Relaxed surfaces of LaMo6Se4S4 (P1)

Miller indices refer to the conventional cell with roughly a = 6.7 Å, b = 6.7 Å, c = 6.8 Å, alpha = 90.2°, beta = 90.8°, gamma = 90.1°. A slab's termination, or an adsorbate's site, needn't be the most stable one. Unless it was free, the lattice is the bulk crystal's, which may come from another functional.

A (1-10) slab with N added as an adsorbate (La2Mo12NS8Se8), relaxed in RPBE with the first 21 atoms held:
31
Lattice="6.823 0 0 0.0845 9.4725 0 0 0 26.3629" pbc="T T F"
S 4.136 0.689 6.624
Se 0.822 0.552 7.595
Mo 2.99 8.54 7.934
Se 5.116 7.032 8.18
Mo 2.991 1.587 8.567
Mo 5.166 0.121 8.776
S 5.084 2.512 9.369
S 1.752 7.023 9.364
La 0.044 4.723 9.599
Mo 1.695 9.418 10.097
Mo 3.841 7.839 10.338
S 1.828 2.381 10.633
Mo 3.933 1.024 10.984
Se 6.04 8.884 11.245
S 4.274 5.399 11.393
Se 0.877 5.397 12.482
Se 2.608 8.924 12.469
Mo 2.914 3.782 12.711
Se 5.149 2.338 13.064
Mo 3.082 6.417 13.39
Mo 5.232 4.868 13.612
S 5.169 7.224 14.335
La 6.713 0.082 14.391
S 1.93 2.263 14.427
Mo 1.75 4.631 14.913
Mo 4.253 2.617 15.381
S 1.897 7.067 15.457
N 5.139 1.18 15.835
Mo 3.926 5.706 15.752
Se 6.048 4.352 16.127
Se 2.783 3.93 17.174

A (1-10) slab with O added as an adsorbate (La2Mo12OS8Se8), relaxed in RPBE with the first 21 atoms held:
31
Lattice="6.823 0 0 0.0845 9.4725 0 0 0 26.3629" pbc="T T F"
S 4.136 0.689 6.624
Se 0.822 0.552 7.595
Mo 2.99 8.54 7.934
Se 5.116 7.032 8.18
Mo 2.991 1.587 8.567
Mo 5.166 0.121 8.776
S 5.084 2.512 9.369
S 1.752 7.023 9.364
La 0.044 4.723 9.599
Mo 1.695 9.418 10.097
Mo 3.841 7.839 10.338
S 1.828 2.381 10.633
Mo 3.933 1.024 10.984
Se 6.04 8.884 11.245
S 4.274 5.399 11.393
Se 0.877 5.397 12.482
Se 2.608 8.924 12.469
Mo 2.914 3.782 12.711
Se 5.149 2.338 13.064
Mo 3.082 6.417 13.39
Mo 5.232 4.868 13.612
S 1.794 2.284 14.303
S 5.196 7.225 14.378
Mo 1.73 4.671 14.927
La 6.202 0.416 15.138
Mo 3.896 3.094 15.192
S 1.956 7.11 15.461
Mo 3.915 5.777 15.842
O 4.654 1.317 16.039
Se 6.088 4.362 16.088
Se 2.788 4.089 17.302
